Relaxed point defects in Ta2Mg4O9 (P-3c1)

Each is one defect in a periodic cell, named by the atoms that it adds and removes. Nearby atoms may have rearranged, and its site needn't be the most stable one. Unless it was free, the lattice is the bulk crystal's, which may come from another functional.

One interstitial K atom (KMg32O72Ta16, charge -1), loosely relaxed in r2SCAN:
121
Lattice="10.3113 0 0 5.1556 8.9298 0 0 0 14.0305" pbc="T T T"
Mg 10.299 3.08 0.218
Mg 7.815 7.396 0.228
Mg 12.808 7.394 0.234
Mg 5.152 2.975 0.265
O 0.975 1.483 0.829
O 5.931 7.336 0.848
O 8.549 0.123 0.887
O 3.417 0.123 1.244
O 6.11 1.425 1.199
O 3.333 2.918 1.207
O 8.489 2.907 1.222
O 6.014 4.58 1.2
O 11.183 4.626 1.193
O 3.545 5.9 1.229
O 8.72 5.859 1.198
O 11.021 7.373 1.198
Ta 5.162 0.006 2.045
Ta 2.576 4.455 2.04
Ta 7.718 4.463 2.041
K 0.077 0.01 2.476
Mg 7.796 1.482 2.748
Mg 10.306 5.952 2.723
Mg 2.592 1.455 2.791
Mg 5.116 5.989 2.76
O 4.463 1.296 3.537
O 6.973 3.202 3.528
O 12.084 3.162 3.506
O 4.048 4.429 3.531
O 7.001 5.813 3.504
O 11.842 8.882 3.5
O 9.216 4.461 3.554
O 12.148 5.751 3.551
O 9.567 7.647 3.559
O 9.301 1.355 4.025
O 4.485 7.38 4.026
O 1.718 0.22 4.076
Mg 5.163 2.98 4.381
Mg 10.286 2.96 4.49
Mg 12.912 7.426 4.478
Mg 7.735 7.465 4.494
Ta 12.869 4.444 5.047
Ta 7.727 4.49 5.045
Ta 10.344 8.923 5.052
Ta 10.305 0.003 5.194
O 5.937 1.57 5.834
O 3.543 3.002 5.829
O 5.985 4.354 5.827
O 11.15 4.336 5.86
O 8.489 6.034 5.862
O 11.3 7.486 5.859
O 8.655 3.156 5.973
O 13.561 5.92 5.968
O 8.731 8.779 5.989
O 10.997 1.602 6.081
O 6.187 7.523 6.071
O 13.735 8.742 6.08
Mg 2.562 1.461 6.76
Mg 7.752 1.494 6.777
Mg 5.142 5.969 6.77
Mg 10.311 5.954 6.804
Mg 5.151 2.975 7.242
Mg 10.313 2.997 7.325
Mg 7.743 7.425 7.321
Mg 12.868 7.438 7.319
O 1.766 0.148 8.231
O 6.822 0.136 8.224
O 4.183 1.449 8.229
O 9.292 1.461 8.238
O 1.858 2.948 8.222
O 6.96 2.9 8.226
O 4.313 4.58 8.223
O 9.472 4.6 8.243
O 6.774 5.843 8.221
O 11.9 5.907 8.242
O 4.397 7.319 8.231
O 9.554 7.351 8.247
Ta 15.461 8.929 8.895
Ta 5.123 0.001 9.021
Ta 7.742 4.44 9.02
Ta 12.901 4.488 9.019
Mg 2.598 1.524 9.641
Mg 7.686 1.491 9.646
Mg 5.17 5.913 9.642
Mg 10.308 5.955 9.682
O 11.065 1.438 10.393
O 6.017 7.553 10.394
O 13.838 8.864 10.392
O 3.634 0.014 10.541
O 5.876 1.293 10.536
O 8.478 3.143 10.538
O 3.333 3.191 10.532
O 6.247 4.444 10.533
O 11.409 4.504 10.532
O 8.498 5.725 10.532
O 3.345 5.774 10.538
O 11.014 7.633 10.538
Mg 5.15 2.976 11.374
Mg 10.325 3.025 11.365
Mg 7.762 7.403 11.37
Mg 12.836 7.433 11.373
Ta 10.307 0.001 11.541
Ta 5.129 0.003 12.022
Ta 7.738 4.44 12.019
Ta 12.901 4.488 12.017
O 9.523 1.54 12.759
O 11.915 3.077 12.79
O 7.01 5.997 12.795
O 14.503 7.494 12.766
O 6.873 8.822 12.762
O 11.996 8.785 12.807
O 4.419 1.564 12.863
O 6.739 3.047 12.861
O 4.295 4.313 12.861
O 9.461 4.342 12.851
O 12.131 6.027 12.856
O 9.333 7.497 12.858
Mg 7.645 1.505 13.785
Mg 2.632 1.555 13.78
Mg 5.178 5.868 13.777
Mg 10.309 5.956 13.828
Ta 10.303 0.002 13.999

One interstitial K atom (KMg32O72Ta16, atomic moments summing to 0.9 μB), loosely relaxed in r2SCAN:
121
Lattice="10.3113 0 0 5.1556 8.9298 0 0 0 14.0305" pbc="T T T"
K 10.312 0.008 0.012
Mg 5.156 2.978 0.216
Mg 10.356 3.049 0.323
Mg 7.772 7.37 0.319
Mg 12.808 7.444 0.321
O 3.407 0.147 1.157
O 6.108 1.418 1.168
O 3.33 2.931 1.169
O 8.481 2.877 1.156
O 6.03 4.582 1.169
O 11.205 4.646 1.196
O 8.731 5.835 1.194
O 3.579 5.906 1.158
O 10.999 7.381 1.195
O 8.513 0.021 1.502
O 0.916 1.55 1.505
O 6.035 7.361 1.498
Ta 5.121 0.018 2.009
Ta 7.736 4.426 2.009
Ta 2.612 4.486 2.01
Ta 0 -0.001 2.486
Mg 2.569 1.533 2.688
Mg 7.699 1.458 2.687
Mg 5.2 5.938 2.687
Mg 10.312 5.953 2.685
O 4.401 1.304 3.5
O 6.984 3.159 3.5
O 12.155 3.217 3.529
O 9.237 4.437 3.506
O 4.085 4.467 3.5
O 7.022 5.727 3.527
O 12.161 5.781 3.507
O 9.537 7.641 3.507
O 11.76 8.915 3.527
O 1.587 0.082 3.725
O 9.446 1.332 3.726
O 4.436 7.513 3.726
Mg 5.157 2.977 4.349
Mg 10.327 2.99 4.391
Mg 7.74 7.422 4.392
Mg 12.871 7.447 4.391
Ta 7.742 4.464 5.019
Ta 12.887 4.472 5.02
Ta 10.308 8.924 5.019
Ta 0.001 0 5.173
O 5.891 1.559 5.82
O 3.561 3.048 5.821
O 6.017 4.323 5.821
O 11.171 4.355 5.837
O 8.498 6.009 5.836
O 11.267 7.495 5.836
O 11.072 1.597 5.899
O 8.707 3.062 5.852
O 13.617 6.01 5.853
O 6.16 7.473 5.9
O 8.611 8.788 5.852
O 13.705 8.789 5.899
Mg 2.606 1.5 6.762
Mg 7.71 1.506 6.762
Mg 5.153 5.924 6.762
Mg 10.312 5.953 6.797
Mg 5.156 2.976 7.23
Mg 10.321 3.011 7.245
Mg 7.76 7.417 7.246
Mg 12.856 7.432 7.245
O 1.764 0.135 8.109
O 9.313 1.459 8.108
O 4.393 7.334 8.108
O 6.865 0.14 8.179
O 4.197 1.433 8.191
O 1.847 2.914 8.18
O 6.974 2.917 8.19
O 4.299 4.579 8.191
O 9.452 4.605 8.206
O 6.758 5.874 8.18
O 11.91 5.882 8.207
O 9.576 7.371 8.206
Ta 0.001 -0.001 8.769
Ta 5.162 0.006 9.004
Ta 2.582 4.457 9.005
Ta 7.726 4.465 9.003
Mg 2.59 1.48 9.635
Mg 7.736 1.501 9.636
Mg 5.144 5.947 9.635
Mg 10.312 5.953 9.679
O 11.002 1.353 10.288
O 5.984 7.654 10.288
O 13.951 8.849 10.287
O 3.705 0.014 10.497
O 5.936 1.287 10.52
O 3.303 3.145 10.521
O 8.449 3.201 10.495
O 6.231 4.497 10.52
O 11.384 4.457 10.524
O 3.315 5.715 10.496
O 8.48 5.773 10.523
O 11.072 7.629 10.524
Mg 5.157 2.977 11.338
Mg 10.271 2.986 11.333
Mg 12.902 7.401 11.333
Mg 7.764 7.472 11.332
Ta 5.157 8.929 11.619
Ta 12.859 4.445 12.019
Ta 7.733 4.502 12.018
Ta 10.345 8.913 12.018
O 9.421 1.55 12.507
O 14.569 7.387 12.515
O 6.944 8.921 12.513
O 4.46 1.548 12.829
O 6.742 3.088 12.829
O 4.268 4.295 12.83
O 11.884 3.022 12.863
O 9.44 4.34 12.854
O 12.144 6.004 12.854
O 6.988 6.057 12.862
O 9.353 7.515 12.853
O 12.064 8.779 12.863
Mg 2.653 1.496 13.735
Mg 7.69 1.548 13.734
Mg 5.128 5.889 13.738
Mg 10.312 5.954 13.804

One interstitial K atom (KMg72O162Ta36, charge +1), relaxed in r2SCAN:
271
Lattice="-15.4669 0 0 -7.7335 -13.3948 0 -7.7335 4.4649 14.0305" pbc="T T T"
Mg -12.888 -10.422 0.228
Mg -7.75 -10.431 0.207
Mg -10.312 -5.954 0.225
Mg -5.154 -5.951 0.229
Mg -15.468 -5.933 0.206
Mg -12.892 -1.488 0.23
Mg -7.714 -1.498 0.207
Mg -2.578 -1.489 0.22
O -17.043 -12.187 1.063
O -20.066 -10.393 1.051
O -17.019 -8.684 1.052
O -22.253 -11.991 1.188
O -11.912 -11.968 1.187
O -14.741 -10.479 1.212
O -9.564 -10.489 1.181
O -12.033 -8.802 1.191
O -6.959 -8.77 1.176
O -19.646 -7.526 1.214
O -14.428 -7.451 1.174
O -9.359 -7.501 1.189
O -17.302 -5.988 1.187
O -12.129 -6.007 1.188
O -6.985 -6.021 1.191
O -9.449 -4.356 1.189
O -14.613 -4.333 1.181
O -4.302 -4.334 1.187
O -17.071 -3.026 1.185
O -11.918 -3.04 1.192
O -6.757 -3.04 1.182
O -14.719 -1.56 1.187
O -9.549 -1.646 1.176
O -4.395 -1.565 1.185
O -12.012 0.147 1.215
O -6.842 0.115 1.186
O -1.733 0.123 1.185
Ta -20.752 -8.876 2.004
Ta -10.311 -8.94 1.998
Ta -15.358 -8.847 2.004
Ta -12.898 -4.463 1.998
Ta -7.726 -4.461 1.999
Ta -18.051 -4.433 2.002
Ta -10.292 -0.144 2.007
Ta -15.492 -0.023 2.002
Ta -5.123 -0.012 2.002
K -18.048 -10.426 2.248
Mg -20.685 -11.956 2.685
Mg -15.397 -11.94 2.68
Mg -10.306 -11.905 2.677
Mg -18.057 -7.366 2.682
Mg -12.83 -7.405 2.684
Mg -7.797 -7.41 2.684
Mg -10.309 -3.051 2.685
Mg -15.467 -2.983 2.678
Mg -5.16 -2.975 2.678
O -23.938 -12.108 3.509
O -13.604 -12.099 3.513
O -21.344 -10.215 3.502
O -11.053 -10.221 3.508
O -13.938 -8.891 3.519
O -8.817 -8.941 3.505
O -16.219 -7.665 3.5
O -21.423 -7.626 3.521
O -11.033 -7.638 3.513
O -13.646 -5.757 3.504
O -18.812 -5.733 3.514
O -8.493 -5.738 3.514
O -16.56 -4.471 3.509
O -11.409 -4.49 3.513
O -6.246 -4.464 3.508
O -18.792 -3.164 3.513
O -13.635 -3.18 3.508
O -8.473 -3.167 3.505
O -16.222 -1.299 3.512
O -11.041 -1.348 3.522
O -5.902 -1.285 3.51
O -13.987 -0.034 3.514
O -8.839 0.015 3.506
O -3.654 -0.005 3.513
O -18.861 -12.162 3.622
O -16.131 -10.255 3.617
O -19.145 -8.844 3.616
Mg -23.197 -10.423 4.349
Mg -15.472 -5.957 4.348
Mg -12.87 -10.416 4.356
Mg -10.311 -5.955 4.361
Mg -20.636 -5.939 4.358
Mg -18.045 -1.489 4.357
Mg -12.896 -1.51 4.357
Mg -7.733 -1.486 4.35
Mg -18.045 -10.42 4.727
Ta -20.626 -8.907 5.047
Ta -15.444 -8.941 5.046
Ta -10.3 -8.933 5.018
Ta -18.048 -4.465 5.022
Ta -12.897 -4.476 5.018
Ta -7.738 -4.456 5.018
Ta -15.466 -0.005 5.022
Ta -10.331 -0.017 5.049
Ta -5.154 0.001 5.022
O -24.802 -10.362 5.827
O -22.357 -9.059 5.826
O -12.019 -9.061 5.833
O -14.71 -7.365 5.825
O -9.56 -7.377 5.832
O -22.235 -5.88 5.833
O -17.081 -5.899 5.827
O -11.919 -5.895 5.832
O -19.765 -4.591 5.836
O -14.617 -4.597 5.827
O -9.456 -4.594 5.832
O -17.301 -2.913 5.834
O -12.148 -2.924 5.833
O -6.982 -2.906 5.827
O -19.65 -1.422 5.834
O -14.499 -1.43 5.835
O -9.334 -1.441 5.828
O -17.184 -0.133 5.834
O -6.878 -0.12 5.828
O -14.708 1.55 5.827
O -4.403 1.551 5.834
O -19.669 -10.324 5.918
O -14.473 -10.346 5.865
O -17.15 -9.061 5.918
O -19.896 -7.363 5.866
O -12.034 -0.158 5.867
O -9.583 1.521 5.921
Mg -23.203 -7.439 6.788
Mg -18.049 -7.431 6.822
Mg -12.885 -7.443 6.788
Mg -20.621 -2.972 6.789
Mg -15.473 -2.979 6.788
Mg -10.314 -2.983 6.787
Mg -18.041 1.482 6.789
Mg -12.898 1.477 6.822
Mg -7.722 1.484 6.823
Mg -23.201 -10.423 7.239
Mg -15.47 -5.953 7.239
Mg -10.311 -5.955 7.233
Mg -18.045 -1.489 7.245
Mg -7.73 -1.488 7.24
Mg -12.877 -10.422 7.253
Mg -20.626 -5.943 7.254
Mg -12.898 -1.499 7.254
Mg -18.045 -10.42 7.418
O -26.519 -10.494 8.193
O -21.378 -10.484 8.215
O -16.201 -10.492 8.242
O -24.055 -8.807 8.189
O -18.904 -8.786 8.24
O -13.743 -8.799 8.203
O -21.599 -7.504 8.203
O -16.434 -7.501 8.215
O -11.28 -7.507 8.196
O -23.95 -6.018 8.195
O -18.796 -6.016 8.21
O -13.643 -6.021 8.189
O -21.476 -4.326 8.192
O -16.33 -4.338 8.198
O -11.171 -4.34 8.195
O -19.016 -3.039 8.202
O -13.874 -3.043 8.192
O -8.703 -3.036 8.189
O -21.37 -1.55 8.198
O -16.217 -1.556 8.202
O -11.059 -1.561 8.203
O -18.902 0.127 8.202
O -13.75 0.123 8.209
O -8.59 0.121 8.216
O -16.435 1.42 8.198
O -11.296 1.414 8.241
O -6.122 1.425 8.21
Ta -25.774 -8.937 8.995
Ta -20.64 -8.927 9.029
Ta -15.455 -8.917 9.029
Ta -23.197 -4.46 8.993
Ta -18.045 -4.462 9.017
Ta -12.896 -4.467 8.994
Ta -20.619 -0.003 9.017
Ta -15.471 -0.004 9.017
Ta -10.306 -0.019 9.029
Mg -12.89 -7.452 9.677
Mg -23.191 -7.438 9.678
Mg -18.05 -7.44 9.703
Mg -20.616 -2.975 9.68
Mg -15.473 -2.973 9.68
Mg -10.319 -2.973 9.677
Mg -18.045 1.481 9.681
Mg -12.889 1.482 9.703
Mg -7.729 1.49 9.704
O -27.264 -8.945 10.507
O -22.114 -8.926 10.526
O -16.957 -8.93 10.532
O -25.021 -7.654 10.49
O -19.882 -7.638 10.534
O -14.717 -7.642 10.527
O -17.303 -5.756 10.526
O -12.163 -5.76 10.489
O -22.443 -5.744 10.504
O -19.539 -4.463 10.525
O -14.387 -4.462 10.514
O -24.683 -4.449 10.488
O -22.448 -3.17 10.513
O -17.3 -3.174 10.522
O -12.161 -3.171 10.503
O -19.876 -1.291 10.522
O -14.723 -1.296 10.526
O -9.57 -1.295 10.527
O -22.111 0.002 10.526
O -16.958 -0.002 10.522
O -11.801 -0.005 10.535
O -19.873 1.292 10.526
O -14.721 1.286 10.526
O -9.566 1.29 10.532
O -17.3 3.165 10.515
O -12.144 3.173 10.531
O -6.984 3.176 10.535
Mg -25.778 -5.953 11.164
Mg -23.199 -1.48 11.349
Mg -15.461 2.97 11.35
Mg -20.62 -5.954 11.36
Mg -15.476 -5.957 11.35
Mg -18.045 -1.489 11.358
Mg -12.89 -1.487 11.36
Mg -20.623 2.975 11.362
Mg -10.311 2.976 11.365
Ta -25.77 -8.955 12.005
Ta -20.614 -8.932 12.035
Ta -15.471 -8.938 12.035
Ta -18.048 -4.466 12.028
Ta -12.918 -4.459 12.002
Ta -23.181 -4.445 12.003
Ta -20.621 0.004 12.028
Ta -15.464 -0.004 12.028
Ta -10.314 0.008 12.035
O -24.048 -9.08 12.809
O -18.9 -9.061 12.85
O -26.568 -7.38 12.763
O -16.22 -7.381 12.844
O -24.141 -5.926 12.759
O -19.02 -5.886 12.848
O -13.883 -5.889 12.808
O -16.331 -4.594 12.841
O -26.619 -4.545 12.754
O -23.935 -2.893 12.809
O -18.788 -2.909 12.844
O -21.59 -1.42 12.841
O -16.443 -1.423 12.845
O -24.06 -0.123 12.844
O -18.903 -0.135 12.844
O -13.749 -0.136 12.849
O -16.212 1.547 12.842
O -21.364 1.555 12.849
O -13.853 3.036 12.843
O -29.216 -9.068 12.852
O -21.361 -7.375 12.85
O -21.487 -4.589 12.855
O -13.639 -2.921 12.856
O -11.289 -1.417 12.851
O -11.06 1.556 12.851
O -19.007 3.044 12.858
O -8.706 3.037 12.851
Mg -23.176 -7.472 13.781
Mg -28.392 -7.447 13.782
Mg -18.05 -7.441 13.805
Mg -25.777 -5.94 13.842
Mg -20.599 -2.963 13.793
Mg -15.492 -2.964 13.794
Mg -25.764 -2.937 13.78
Mg -23.197 1.492 13.805
Mg -18.044 1.459 13.794
Mg -12.887 1.483 13.805
